Relaxed point defects in NaHo9Si6O26 (P3)

Each is one defect in a periodic cell, named by the atoms that it adds and removes. Nearby atoms may have rearranged, and its site needn't be the most stable one. Unless it was free, the lattice is the bulk crystal's, which may come from another functional.

One interstitial Na atom (Ho27Na4O78Si18, charge +1), loosely relaxed in r2SCAN:
127
Lattice="9.2856 0 -6.7298 -4.6428 8.0415 -6.7298 4.6428 8.0415 6.7298" pbc="T T T"
Ho 4.769 8.006 -10.162
O 6.623 9.971 -9.796
O 5.467 5.542 -9.726
O 1.674 8.889 -9.599
O 3.217 6.839 -8.855
O 4.309 9.828 -8.603
Si 5.743 10.587 -8.583
O 5.571 12.198 -8.587
Si 1.925 7.742 -8.486
O 0.604 6.8 -8.37
O 7.715 5.333 -8.299
Si 6.223 5.952 -8.341
O 6.179 7.574 -8.279
O 6.656 10.232 -7.267
O 5.314 5.262 -7.172
O 2.157 8.577 -7.102
Na 4.067 7.071 -6.874
Na 9.221 0.065 -6.721
Ho 4.788 13.416 -6.748
Na 4.933 9.053 -6.58
O 2.557 4.861 -6.395
O 7.158 12.857 -6.431
O 7.403 3.386 -6.288
O -0.65 8.133 -6.287
O 8.567 8.158 -6.314
O 2.671 11.337 -6.24
O -1.579 5.909 -5.219
O 7.687 5.913 -5.212
Ho 5.785 0.803 -5.059
O 4.653 2.674 -5.064
Si -1.582 7.545 -5.088
Si 7.676 7.548 -5.104
O -3.007 8.259 -5.061
Ho 1.192 8.85 -5.056
Ho -2.129 10.675 -5.138
Ho 7.204 10.719 -5.11
O 9.364 10.73 -5.071
O 4.987 11.755 -5.056
Ho 10.361 12.673 -5.053
Si 7.37 13.729 -5.053
O 8.696 14.611 -5.05
Si 8.213 2.895 -4.957
O 9.644 3.697 -4.996
Ho 5.707 4.584 -5.021
O 6.237 8.235 -5.033
O 0.05 10.693 -5.038
Ho 1.027 12.64 -5.029
Si 2.649 5.635 -4.946
O 1.236 6.457 -4.905
Si 3.554 10.966 -4.924
O 5.937 14.517 -4.916
O 8.243 1.302 -4.828
O 3.98 6.518 -4.847
O 3.659 9.372 -4.787
O 7.47 12.589 -3.893
O 2.683 4.513 -3.782
O 7.405 3.591 -3.707
O -0.768 7.796 -3.689
O 8.546 7.832 -3.746
O 2.789 11.651 -3.658
Ho 9.136 5.454 -3.365
Ho 4.489 13.477 -3.353
Ho -0.147 5.418 -3.334
Ho 4.751 8.014 -3.321
O 1.899 1.883 -3.035
O 6.617 9.993 -3.043
O 0.819 13.579 -2.992
O 5.469 5.454 -2.949
O 1.789 8.797 -2.9
O 11.057 8.835 -2.908
O 3.357 6.907 -1.865
Si 1.038 2.43 -1.756
O 0.783 4.037 -1.779
O 4.321 9.756 -1.781
Si 5.741 10.521 -1.766
O 9.328 10.754 -1.753
O 5.558 12.148 -1.81
Ho 8.153 12.516 -1.762
Ho 3.587 0.813 -1.709
O 4.643 2.722 -1.656
Ho 3.561 4.582 -1.684
O 9.963 6.787 -1.673
O 6.34 7.534 -1.665
Si 1.982 7.736 -1.678
Si 11.273 7.76 -1.71
Ho 8.281 8.843 -1.715
Ho -1.043 8.881 -1.711
O 0.006 10.763 -1.728
Ho -1.082 12.644 -1.733
Ho 6.805 2.732 -1.639
O 7.752 5.247 -1.562
Si 6.267 5.922 -1.598
O 0.705 6.729 -1.615
Ho 2.173 10.735 -1.613
Ho 11.497 10.734 -1.646
O 3.097 13.3 -1.584
Si 1.617 13.974 -1.617
O 1.685 15.583 -1.634
O 2.015 2.103 -0.505
O 6.736 10.204 -0.52
O 5.377 5.277 -0.408
O 1.99 8.721 -0.384
O 11.276 8.709 -0.39
O 0.727 13.292 -0.448
Ho 0.094 5.268 -0.01
Na 4.552 8.107 0.035
Ho 4.738 13.354 -0.01
O 2.517 4.769 0.311
O 8.634 8.018 0.385
O 2.753 11.429 0.451
O 7.693 5.875 1.531
Si 7.687 7.515 1.609
O 6.282 8.264 1.636
Ho 7.102 10.637 1.643
Si 2.705 5.672 1.674
O 4.012 6.582 1.697
Ho 1.164 8.84 1.677
O 5.017 11.748 1.676
O 1.26 6.451 1.768
Si 3.587 10.945 1.763
O 3.642 9.357 1.892
O 2.828 4.558 2.854
O 8.535 7.826 2.975
O 2.822 11.649 3.038
Ho 4.774 7.998 3.335
O 3.335 6.905 4.798
O 4.274 9.681 4.93

One interstitial Ho atom (Ho28Na3O78Si18, charge +3), loosely relaxed in r2SCAN:
127
Lattice="9.2856 0 -6.7298 -4.6428 8.0415 -6.7298 4.6428 8.0415 6.7298" pbc="T T T"
Ho 4.798 7.99 -10.159
O 5.431 5.552 -9.766
O 6.56 9.898 -9.846
O 1.706 8.803 -9.644
O 3.369 6.917 -8.694
O 4.296 9.739 -8.58
Si 5.716 10.508 -8.588
O 5.53 12.137 -8.643
O 0.721 6.697 -8.47
Si 1.992 7.714 -8.468
O 7.714 5.224 -8.382
Si 6.25 5.927 -8.396
O 6.34 7.536 -8.413
O 6.708 10.215 -7.335
O 5.372 5.259 -7.211
O 1.995 8.647 -7.138
Ho 0.109 5.408 -6.779
Na 4.546 8.103 -6.793
Ho 4.767 13.23 -6.78
O 7.603 3.445 -6.371
O 2.581 4.767 -6.436
O -0.636 7.899 -6.418
O 8.653 8.167 -6.37
O 7.131 12.784 -6.41
O 2.618 11.319 -6.265
O 7.723 5.933 -5.318
Ho 3.016 2.709 -5.201
O -1.675 5.834 -5.25
Si -1.626 7.472 -5.19
Si 7.709 7.567 -5.198
O -3.007 8.27 -5.187
O 6.274 8.268 -5.195
Ho -2.182 10.583 -5.189
Ho 7.051 10.65 -5.169
Ho 5.919 0.717 -5.08
O 5.049 2.714 -5.106
Ho 5.808 4.738 -5.087
Si 2.771 5.67 -5.079
O 4.058 6.608 -5.088
Ho 1.153 8.776 -5.08
Ho 10.389 8.883 -5.068
O 0.006 10.615 -5.143
O 4.931 11.699 -5.067
Ho 10.202 12.626 -5.065
Si 8.269 2.909 -4.979
O 9.719 3.675 -4.995
O 9.188 10.692 -4.983
Si 3.505 10.902 -4.968
Ho 0.987 12.549 -5.022
Si 7.277 13.699 -5.05
O 5.827 14.479 -5.019
O 8.575 14.623 -5.031
O 1.316 6.397 -4.904
O 10.472 6.378 -4.862
O 8.251 1.317 -4.847
O 3.582 9.318 -4.764
O 3.027 4.518 -3.944
O -0.763 7.783 -3.828
O 8.458 7.817 -3.761
O 7.318 12.608 -3.842
O 7.481 3.65 -3.74
O 2.74 11.623 -3.698
Ho 4.859 7.983 -3.512
Ho -0.233 5.396 -3.422
Ho 9.038 5.435 -3.371
Ho 4.444 13.439 -3.393
O 1.994 1.904 -3.277
O 5.582 5.686 -3.064
O 6.406 9.856 -3.103
O 0.809 13.578 -3.019
O 10.983 8.794 -2.921
O 1.687 8.823 -2.835
Si 1.126 2.431 -1.976
O 0.923 4.057 -1.99
O 3.319 6.845 -2.008
O 12.496 6.813 -1.979
Ho 3.65 0.769 -1.763
O 4.691 2.734 -1.806
Si 1.908 7.647 -1.754
Ho -1.058 8.847 -1.79
Si 5.728 10.509 -1.784
O 5.377 12.08 -1.831
Ho 8.21 12.64 -1.758
Ho 6.855 2.653 -1.683
Ho 3.446 4.431 -1.743
O 0.624 6.683 -1.7
Si 11.186 7.718 -1.719
Ho 8.313 8.895 -1.744
O 0.048 10.746 -1.72
O 9.33 10.781 -1.747
Ho -1.128 12.556 -1.715
Si 6.256 5.93 -1.611
O 9.816 6.826 -1.57
Ho 2.163 10.739 -1.646
Ho 11.487 10.722 -1.624
Si 1.577 13.969 -1.613
O 1.643 15.586 -1.647
O 7.67 5.168 -1.529
O 6.277 7.555 -1.464
O 3.046 13.265 -1.548
O 4.387 9.629 -1.424
O 2.138 2.178 -0.711
O 6.876 10.323 -0.632
O 0.643 13.321 -0.459
O 5.205 5.411 -0.45
O 11.318 8.692 -0.42
O 2.159 8.396 -0.321
Ho 0.062 5.161 -0.071
Ho 4.337 7.616 -0.102
Na 13.806 8.096 -0.006
O 2.452 4.807 0.268
O 2.383 11.174 0.534
O 8.465 8.437 0.573
Na 5.384 9.843 0.764
O 7.727 5.872 1.354
O 6.05 7.923 1.528
Si 7.609 7.487 1.593
O 4.797 11.766 1.566
Si 2.584 5.569 1.717
O 3.857 6.554 1.722
O 3.629 9.315 1.85
Si 3.394 10.931 1.78
O 2.914 4.43 2.809
O 8.366 7.686 3.026
O 2.677 11.588 3.064
Ho 4.703 7.895 3.414
O 4.349 9.702 4.794

One interstitial Si atom (Ho27Na3O78Si19, charge +4), loosely relaxed in r2SCAN:
127
Lattice="9.2856 0 -6.7298 -4.6428 8.0415 -6.7298 4.6428 8.0415 6.7298" pbc="T T T"
Ho 4.459 8.076 -10.255
O 2.012 8.68 -9.825
O 5.396 5.118 -9.683
O 6.786 10.109 -9.644
O 3.292 6.674 -8.819
O 4.308 9.851 -8.746
O 5.884 7.497 -8.567
Si 2.012 7.604 -8.603
Si 5.743 10.523 -8.46
O 7.7 5.764 -8.392
Si 6.068 5.879 -8.445
O 0.635 6.782 -8.385
O 5.609 12.138 -8.383
Ho 8.118 12.669 -8.416
Ho 7.774 8.392 -8.138
O 2.237 8.616 -7.357
O 5.333 5.232 -7.171
O 6.504 9.94 -7.133
Ho 0.075 5.323 -6.716
Ho 9.166 5.403 -6.726
Na 4.603 8.088 -6.694
Ho 4.772 13.468 -6.736
O 7.481 3.562 -6.478
O 2.494 4.781 -6.361
O 7.212 12.722 -6.366
O 8.609 7.84 -6.25
O -0.639 8.241 -6.244
O 2.417 11.106 -6.154
Ho 1.48 8.788 -5.467
O 8.257 1.309 -5.161
O 4.906 11.727 -5.215
Ho 5.74 0.806 -5.119
O 4.599 2.683 -5.141
Si 8.153 2.899 -5.139
Ho 5.666 4.604 -5.067
Ho 7.08 10.65 -5.066
O 9.325 10.697 -5.148
Ho 10.373 12.629 -5.051
O 9.591 3.704 -5.024
O 0.415 3.762 -4.989
Si 2.692 5.687 -5.01
O 4.048 6.526 -4.996
O 1.299 6.586 -4.971
Si -1.55 7.714 -5.005
O 6.332 8.198 -4.997
Si 3.536 10.886 -4.964
Si 7.343 13.647 -5.02
O 5.945 14.508 -5.007
O 8.72 14.464 -5.002
O 7.707 5.832 -4.936
O -1.474 6.096 -4.939
Si 7.733 7.463 -4.919
O -3.005 8.354 -4.928
O 3.683 9.288 -4.826
O 0.08 10.595 -4.601
O 7.221 3.371 -3.892
O 7.188 12.574 -3.797
O 2.6 4.658 -3.745
O 8.699 7.888 -3.692
O -0.705 8.332 -3.626
O 2.883 11.587 -3.639
Ho 4.811 7.968 -3.372
Ho 4.596 13.376 -3.365
Ho 0.038 5.343 -3.309
Ho 9.396 5.37 -3.347
Si 0.121 9.748 -3.245
O 1.91 2.004 -2.953
O 5.405 5.382 -2.951
O 11.349 8.68 -3.035
O 1.616 8.996 -3.017
O 6.508 9.938 -3.012
O 0.746 13.31 -2.966
O 3.254 7.018 -1.994
O -0.058 10.508 -1.864
O -0.399 1.693 -1.797
Ho 6.856 2.662 -1.784
O 6.384 7.453 -1.757
O 9.263 10.648 -1.81
O 1.601 15.506 -1.755
Ho 3.486 0.778 -1.713
Si 1.002 2.474 -1.674
O 4.669 2.621 -1.675
Ho 3.618 4.547 -1.699
Si 6.315 5.845 -1.669
O 10.044 6.733 -1.699
O 0.636 6.871 -1.704
O 12.691 6.87 -1.736
Si 11.325 7.734 -1.71
Si 1.915 7.854 -1.725
O 4.254 9.694 -1.748
Si 5.684 10.455 -1.707
Ho 11.41 10.716 -1.72
O 5.442 12.07 -1.702
Ho 8.119 12.473 -1.69
Si 1.576 13.897 -1.686
O 0.785 4.097 -1.61
O 7.777 5.109 -1.647
Ho 8.24 8.785 -1.646
O 3.1 13.317 -1.628
Ho 2.393 10.897 -1.528
O 11.116 8.785 -0.496
O 1.928 8.876 -0.479
O 6.669 10.1 -0.469
O 0.761 13.165 -0.477
O 1.93 2.017 -0.427
O 5.419 5.306 -0.431
Na 0.044 0.014 -0.018
Na 4.654 8.05 0.029
O 8.592 7.882 0.387
O 2.885 4.557 0.468
O 2.887 11.628 0.47
O 1.311 6.438 1.517
Ho 2.27 2.675 1.636
O 7.655 5.851 1.635
Ho 1.183 8.818 1.645
Ho 5.735 4.674 1.659
Si 2.739 5.657 1.671
Si 7.674 7.503 1.684
O 6.276 8.264 1.743
O 3.674 9.406 1.743
Ho 7.071 10.67 1.666
O 4.052 6.553 1.778
Si 3.643 10.99 1.775
O 2.501 4.721 2.995
O 8.597 7.884 2.978
O 2.872 11.637 3.059
Ho 4.634 8.097 3.341

One interstitial Si atom (Ho27Na3O78Si19, charge +3, atomic moments summing to 0.8 μB), loosely relaxed in r2SCAN:
127
Lattice="9.2856 0 -6.7298 -4.6428 8.0415 -6.7298 4.6428 8.0415 6.7298" pbc="T T T"
Ho 4.409 8.058 -10.247
O 2.035 8.655 -9.767
O 5.373 5.048 -9.684
O 7.088 10.168 -9.603
O 4.459 9.884 -8.854
O 3.307 6.671 -8.737
O 5.845 7.457 -8.626
Si 6.011 5.847 -8.452
Si 2.018 7.592 -8.519
Si 5.903 10.507 -8.476
O 7.653 5.733 -8.366
O 0.652 6.734 -8.389
O 5.718 12.123 -8.394
Ho 7.824 8.18 -8.181
O 2.164 8.613 -7.264
O 5.311 5.199 -7.16
O 6.581 9.866 -7.146
Ho 9.196 5.344 -6.72
Na 4.587 8.072 -6.68
Ho 4.797 13.446 -6.749
O 7.502 3.56 -6.462
O 2.466 4.767 -6.402
O -0.693 8.21 -6.298
O 7.245 12.696 -6.339
O 8.614 7.803 -6.227
O 2.366 11.088 -6.127
Ho 1.33 8.777 -5.303
O 4.898 11.665 -5.275
O 8.203 1.288 -5.158
O 4.604 2.646 -5.162
Ho 5.754 0.8 -5.103
Si 8.142 2.882 -5.113
O -1.608 6.032 -5.106
Si -1.614 7.668 -5.055
Ho 7.085 10.618 -5.095
O 9.305 10.688 -5.135
Ho 10.36 12.63 -5.097
O 9.595 3.658 -4.975
O 0.405 3.792 -4.975
Ho 5.64 4.577 -5.042
Si 2.697 5.654 -5.042
O 1.294 6.528 -4.953
O 4.047 6.506 -5.032
O 6.323 8.165 -4.985
Si 3.516 10.852 -4.974
Ho 1.09 12.713 -5.011
Si 7.323 13.625 -4.997
O 8.696 14.442 -4.955
O 5.937 14.5 -5.032
O 7.703 5.796 -4.924
Si 7.725 7.428 -4.909
O -3.034 8.414 -4.932
O 3.636 9.26 -4.78
O -0.041 10.507 -4.519
O 7.196 3.341 -3.869
O 2.734 4.584 -3.813
O 7.096 12.583 -3.76
O 8.677 7.847 -3.669
O -0.709 8.002 -3.709
O 2.906 11.626 -3.663
Ho 4.797 7.898 -3.365
Ho 4.601 13.362 -3.372
Ho -0.082 5.448 -3.345
Ho 9.414 5.355 -3.339
O 1.882 1.977 -3.01
O 11.254 8.755 -3.019
Si -0.096 9.882 -2.965
O 6.558 9.945 -3.019
O 0.801 13.691 -3.042
O 5.414 5.434 -2.941
O 1.522 9.028 -2.945
O 3.181 6.994 -2.034
O 0.307 11.135 -1.991
O -0.399 1.702 -1.794
O 12.701 6.972 -1.763
O 4.299 9.571 -1.784
O 9.259 10.649 -1.771
Ho 3.518 0.822 -1.729
Si 0.996 2.501 -1.734
Ho 6.883 2.614 -1.737
O 4.71 2.666 -1.722
O 0.75 4.123 -1.716
Ho 3.612 4.569 -1.72
O 10.082 6.718 -1.699
O 6.404 7.446 -1.711
Si 11.312 7.787 -1.718
Si 1.863 7.871 -1.723
Si 5.687 10.4 -1.726
Ho 11.398 10.741 -1.722
O 5.315 11.989 -1.702
Ho 8.097 12.433 -1.69
Ho -1.131 12.805 -1.677
Si 1.609 14.026 -1.659
O 7.79 5.089 -1.634
Si 6.326 5.838 -1.635
O 0.608 6.844 -1.642
Ho 8.265 8.786 -1.646
Ho 2.489 10.886 -1.566
O 3.081 13.334 -1.638
O 1.679 15.635 -1.649
O 1.983 2.134 -0.495
O 11.102 8.804 -0.482
O 6.68 10.102 -0.483
O 0.741 13.382 -0.453
O 5.431 5.276 -0.403
O 1.939 8.861 -0.448
Na 0.02 0.027 -0.021
Na 4.634 8.056 0.032
Ho 4.687 13.349 0.007
O 2.795 4.609 0.413
O 8.626 7.864 0.373
O 2.872 11.586 0.472
Ho 2.324 2.678 1.59
Si 2.725 5.681 1.648
O 7.68 5.83 1.596
O 1.273 6.426 1.573
Ho 1.162 8.821 1.643
Ho 7.073 10.667 1.647
O 4.015 6.6 1.715
Si 7.699 7.481 1.659
O 6.306 8.247 1.701
O 3.707 9.41 1.791
Si 3.646 10.994 1.793
O 2.571 4.721 2.964
O 8.602 7.856 2.972
O 2.859 11.663 3.058
Ho 4.729 8.068 3.338

O in place of one Na atom (Ho27Na2O79Si18, charge +1), loosely relaxed in r2SCAN:
126
Lattice="9.2856 0 -6.7298 -4.6428 8.0415 -6.7298 4.6428 8.0415 6.7298" pbc="T T T"
O 3.832 8.027 -12.669
Ho 4.899 8.04 -9.918
O 5.47 5.637 -9.808
O 1.803 8.783 -9.679
O 6.561 9.95 -9.687
O 3.347 6.912 -8.588
O 4.3 9.703 -8.48
O 7.778 5.273 -8.429
Si 6.293 5.912 -8.414
O 0.677 6.757 -8.393
Si 1.971 7.752 -8.436
Si 5.714 10.49 -8.395
O 5.481 12.092 -8.416
O 6.342 7.525 -8.308
O 5.412 5.191 -7.257
O 6.684 10.113 -7.152
O 1.946 8.748 -7.148
Na 4.612 8.076 -6.668
O 7.386 3.338 -6.423
O 2.562 4.72 -6.39
O 8.608 7.838 -6.367
O 7.224 12.862 -6.44
O -0.725 8.049 -6.301
O 2.856 11.521 -6.349
O 9.313 10.657 -5.163
O 4.566 2.722 -5.105
Si 8.194 2.845 -5.141
O 9.628 3.572 -5.092
Ho 5.684 4.588 -5.097
Si 2.674 5.676 -5.067
O 7.73 5.793 -5.054
O -1.555 5.872 -5.115
O 1.257 6.499 -5.09
Si 7.717 7.449 -5.051
Ho 1.149 8.84 -5.074
Ho -2.154 10.609 -5.092
Ho 7.154 10.691 -5.084
Ho 10.384 12.567 -5.07
Ho 1.051 12.651 -5.065
Si 7.247 13.767 -5.126
Ho 5.617 0.837 -5.044
O 4.03 6.514 -5.012
Si -1.579 7.508 -5.022
O 6.3 8.166 -5.009
O 3.743 9.397 -4.962
O 0.037 10.719 -5.037
Si 3.638 10.981 -5.017
O 5.046 11.843 -5.012
O 5.84 14.532 -5.007
O 8.537 14.912 -5.034
O 8.151 1.115 -4.941
O -2.984 8.243 -4.89
O 7.619 12.77 -3.927
O 7.324 3.235 -3.848
O 2.525 4.678 -3.782
O 8.646 7.863 -3.77
O -0.651 7.853 -3.707
O 2.809 11.602 -3.747
Ho 0.048 5.375 -3.377
Ho 9.37 5.38 -3.362
Ho 4.692 8.06 -3.409
Ho 4.453 13.486 -3.339
O 6.572 9.996 -3.056
O 1.97 2.006 -2.969
O 5.396 5.303 -3.014
O 2.003 8.73 -3.009
O 11.235 8.702 -2.989
O 0.747 13.339 -2.915
O -0.392 1.741 -1.864
O 9.253 10.778 -1.919
O 1.655 15.547 -1.866
O 7.735 5.198 -1.771
O 3.432 6.891 -1.809
O 12.595 6.86 -1.802
O 6.332 7.482 -1.839
O 4.295 9.759 -1.807
Si 5.715 10.519 -1.766
O 5.547 12.146 -1.824
Ho 3.537 0.803 -1.673
Si 1.049 2.443 -1.692
O 4.638 2.686 -1.697
Ho 6.792 2.683 -1.674
O 0.879 4.069 -1.679
Ho 3.535 4.538 -1.711
Si 6.244 5.871 -1.741
O 0.781 6.718 -1.7
O 9.948 6.729 -1.662
Si 2.057 7.729 -1.722
Si 11.245 7.727 -1.675
Ho -1.005 8.822 -1.654
Ho 8.235 8.851 -1.718
O 0.008 10.706 -1.749
Ho 2.172 10.74 -1.705
Ho 11.427 10.698 -1.746
Ho -1.081 12.593 -1.713
Ho 8.179 12.634 -1.709
O 3.064 13.322 -1.602
Si 1.553 13.962 -1.629
O 5.431 5.281 -0.466
O 1.906 8.749 -0.471
O 10.987 8.804 -0.477
O 6.673 10.13 -0.515
O 1.985 2.023 -0.438
O 0.722 13.361 -0.368
Ho 9.207 5.334 -0.04
Ho 0.07 5.376 -0.049
Na 4.64 8.026 0.014
Ho 4.686 13.37 -0.028
O 2.644 4.653 0.384
O 8.493 7.996 0.382
O 2.75 11.449 0.365
O 7.609 5.921 1.637
Ho 1.164 8.798 1.637
Ho 7.023 10.681 1.645
Si 2.708 5.617 1.693
O 1.295 6.447 1.652
Si 7.597 7.559 1.67
O 6.201 8.313 1.739
O 3.615 9.315 1.747
Si 3.548 10.904 1.678
O 4.964 11.729 1.665
O 4.048 6.473 1.786
O 2.701 11.521 2.939
O 2.519 4.614 2.975
O 8.544 7.914 2.962
Ho 4.598 8.048 3.402

O in place of one Na atom (Ho27Na2O79Si18, charge -1), loosely relaxed in r2SCAN:
126
Lattice="9.2856 0 -6.7298 -4.6428 8.0415 -6.7298 4.6428 8.0415 6.7298" pbc="T T T"
Ho 4.614 8.248 -10.237
O 1.991 8.743 -9.744
O 6.5 10.046 -9.73
O 5.476 4.981 -9.616
O 6.233 7.471 -8.732
O 3.409 6.903 -8.584
Si 6.221 5.879 -8.472
O 0.748 6.714 -8.46
Si 2.026 7.725 -8.467
O 4.252 9.776 -8.488
O 7.764 5.354 -8.423
Si 5.676 10.53 -8.406
O 5.485 12.146 -8.37
O 1.87 8.749 -7.214
O 6.645 10.067 -7.189
O 5.392 5.435 -7.149
Na 4.648 7.993 -6.769
O 7.376 3.553 -6.388
O -0.724 7.913 -6.395
O 8.551 7.938 -6.393
O 2.721 11.5 -6.383
O 2.685 4.672 -6.339
O 7.431 12.69 -6.277
O 8.219 15.128 -5.487
Ho 5.826 0.792 -5.11
Ho 2.493 2.617 -5.073
O 4.695 2.68 -5.077
Si 8.179 3.032 -5.071
O 9.624 3.8 -5.107
Ho 5.67 4.65 -5.095
O -1.606 5.902 -5.061
O 7.67 5.919 -5.079
O 1.255 6.463 -5.089
Si -1.616 7.547 -5.068
Si 7.677 7.551 -5.063
Ho 1.128 8.838 -5.108
O 3.644 9.342 -5.054
Ho -2.22 10.686 -5.097
O -0.011 10.71 -5.103
Ho 7.1 10.703 -5.075
Si 3.559 10.931 -5.102
O 4.981 11.746 -5.143
O 5.82 14.458 -5.1
O 8.207 1.469 -4.962
Si 2.678 5.656 -5.041
O 3.99 6.556 -4.975
O -2.987 8.343 -4.995
O 6.267 8.292 -4.994
O 9.297 10.655 -5.04
Si 7.32 13.747 -5.046
O 9.031 14.228 -4.528
O 7.424 3.645 -3.751
O 2.56 4.655 -3.756
O 8.619 7.925 -3.782
O -0.649 7.952 -3.801
O 2.775 11.517 -3.792
O 7.083 12.776 -3.726
Ho -0.004 5.342 -3.377
Ho 9.268 5.398 -3.364
Ho 4.607 8.068 -3.421
Ho 4.69 13.334 -3.375
O 1.915 1.988 -2.998
O 5.357 5.383 -2.993
O 2.003 8.731 -3.027
O 11.201 8.785 -2.991
O 6.622 10.072 -2.972
O 0.762 13.314 -2.956
O 1.709 15.518 -1.9
O -0.397 1.744 -1.849
O 4.646 2.696 -1.777
O 3.375 6.884 -1.807
O 6.245 7.553 -1.836
O 4.278 9.738 -1.83
O -0.018 10.678 -1.775
Ho 3.548 0.808 -1.709
Si 1.033 2.46 -1.699
Ho 6.8 2.713 -1.729
O 0.847 4.085 -1.681
Ho 3.526 4.551 -1.682
O 7.711 5.352 -1.697
Si 6.197 5.944 -1.719
O 0.717 6.762 -1.728
O 9.974 6.78 -1.696
Si 2.013 7.741 -1.728
Si 11.292 7.754 -1.72
Ho -1.124 8.817 -1.742
Ho 8.223 8.81 -1.695
Si 5.707 10.474 -1.681
Ho 2.163 10.745 -1.731
Ho 11.423 10.771 -1.729
Ho -1.066 12.613 -1.68
Ho 8.185 12.586 -1.698
O 3.116 13.287 -1.691
Si 1.612 13.927 -1.7
O 9.24 10.694 -1.638
O 5.503 12.089 -1.637
O 2.042 2.087 -0.485
O 1.9 8.765 -0.476
O 11.151 8.78 -0.474
O 5.39 5.339 -0.447
O 6.618 10.02 -0.421
O 0.804 13.296 -0.44
Ho -0.011 5.418 -0.043
Ho 9.198 5.433 -0.027
Na 4.666 8.016 0.026
Ho 4.634 13.431 -0.041
O 2.639 4.712 0.386
O 8.534 7.88 0.352
O 2.796 11.424 0.359
Ho 1.166 8.813 1.64
O 5.038 11.749 1.603
Ho 1.16 12.514 1.633
Ho 5.683 4.602 1.656
Si 2.695 5.661 1.712
O 7.668 5.89 1.728
O 1.278 6.493 1.676
Si 7.688 7.531 1.709
O 3.684 9.31 1.732
Si 3.642 10.897 1.655
O 4.039 6.518 1.787
O 6.271 8.253 1.753
O 8.642 8.012 2.94
O 2.868 11.532 2.946
O 2.563 4.632 2.974
Ho 4.669 8.07 3.389
O 3.324 6.853 4.808

O in place of one Na atom (Ho27Na2O79Si18, charge -3), loosely relaxed in r2SCAN:
126
Lattice="9.2856 0 -6.7298 -4.6428 8.0415 -6.7298 4.6428 8.0415 6.7298" pbc="T T T"
Ho 4.599 8.015 -10.418
O 1.871 8.899 -9.744
O 6.605 10.02 -9.677
O 5.716 4.801 -9.417
O 6.285 7.408 -8.749
O 0.692 6.771 -8.581
O 3.348 6.945 -8.646
Si 1.976 7.788 -8.55
O 4.262 9.76 -8.469
Si 6.355 5.85 -8.353
Si 5.683 10.506 -8.417
O 5.512 12.132 -8.439
O 7.906 5.359 -8.273
O 1.846 8.726 -7.236
O 6.677 10.143 -7.174
O 5.458 5.488 -7.054
Ho 0.144 5.477 -6.8
Na 4.635 7.953 -6.819
O 2.688 4.767 -6.416
O -0.658 7.838 -6.43
O 8.607 7.919 -6.445
O 7.263 3.254 -6.28
O 2.436 11.306 -6.289
O 7.207 12.993 -6.33
O 4.883 11.705 -5.302
O 9.61 4.085 -5.227
Ho 1.108 8.912 -5.151
O 4.615 2.708 -5.081
Si 8.333 3.05 -5.087
Ho 5.728 4.563 -5.058
O -1.468 5.822 -5.078
O 7.686 5.955 -5.068
O 1.346 6.51 -5.065
Si -1.509 7.462 -5.081
Si 7.694 7.589 -5.111
O 6.281 8.319 -5.101
O 3.633 9.297 -5.074
Ho -2.454 10.624 -5.068
Si 3.49 10.884 -5.131
Ho 7.061 10.855 -5.08
O 7.587 15.628 -5.099
Si 2.743 5.657 -5.047
O -2.913 8.153 -5.012
O -0.173 10.686 -5.049
O 9.238 10.743 -5.025
Ho 0.965 12.603 -5.032
Ho 10.461 12.576 -5.004
Si 7.343 13.979 -4.951
O 5.606 14.408 -4.983
O 9.13 1.714 -4.916
O 4.099 6.481 -4.875
O 8.95 13.896 -4.432
O 7.551 3.577 -3.753
O 2.53 4.611 -3.797
O -0.58 7.918 -3.819
O 8.613 8.035 -3.841
O 2.845 11.496 -3.757
O 6.912 12.777 -3.737
Ho 4.706 8.169 -3.463
Ho 0.076 5.277 -3.388
Ho 9.241 5.403 -3.372
Ho 4.632 13.233 -3.404
O 11.229 8.842 -3.051
O 1.806 1.938 -3.014
O 1.979 8.84 -3.043
O 6.455 10.012 -3.046
O 5.449 5.102 -2.89
O 0.791 13.138 -2.862
O 6.31 7.451 -1.958
O 0.834 6.751 -1.855
O 3.453 6.928 -1.947
O 1.713 15.449 -1.945
O -0.432 1.775 -1.762
Ho 6.768 2.727 -1.751
O 9.963 6.8 -1.792
Si 2.085 7.776 -1.821
Si 11.267 7.796 -1.789
Ho -1.108 8.837 -1.792
Ho 8.223 12.68 -1.825
Ho 3.542 0.782 -1.734
Si 1.015 2.459 -1.668
O 4.579 2.684 -1.705
O 0.948 4.09 -1.663
Ho 3.522 4.561 -1.678
Si 6.23 5.863 -1.679
Ho 8.236 8.807 -1.721
O 4.254 9.725 -1.748
Si 5.686 10.467 -1.671
O -0.023 10.68 -1.657
O 9.143 10.722 -1.722
Ho 2.135 10.779 -1.7
Ho 11.37 10.796 -1.73
O 7.736 5.245 -1.593
O 5.511 12.075 -1.622
Ho -1.111 12.616 -1.625
O 3.113 13.225 -1.577
Si 1.605 13.871 -1.644
O 10.965 8.819 -0.573
O 2.038 2.034 -0.486
O 1.945 8.687 -0.491
O 6.648 9.978 -0.469
O 5.357 5.413 -0.388
O 0.76 13.337 -0.37
Ho 9.389 5.466 -0.029
Ho 0.207 5.639 -0.045
Na 4.628 7.957 0.013
O 8.473 7.814 0.303
O 2.602 4.884 0.358
O 2.62 11.262 0.442
O 5.043 11.727 1.45
Ho 10.359 8.713 1.58
Ho 1.171 8.928 1.589
Ho 7.116 10.609 1.636
Si 3.652 10.884 1.636
O 7.575 5.862 1.744
Si 7.611 7.492 1.666
O 6.211 8.253 1.683
O 3.723 9.297 1.73
Si 2.711 5.704 1.77
O 1.351 6.623 1.777
O 4.102 6.48 1.891
O 8.512 8.119 2.872
O 2.537 4.624 2.974
O 3.029 11.538 2.996
Ho 4.678 8.137 3.403
O 3.312 6.899 4.793
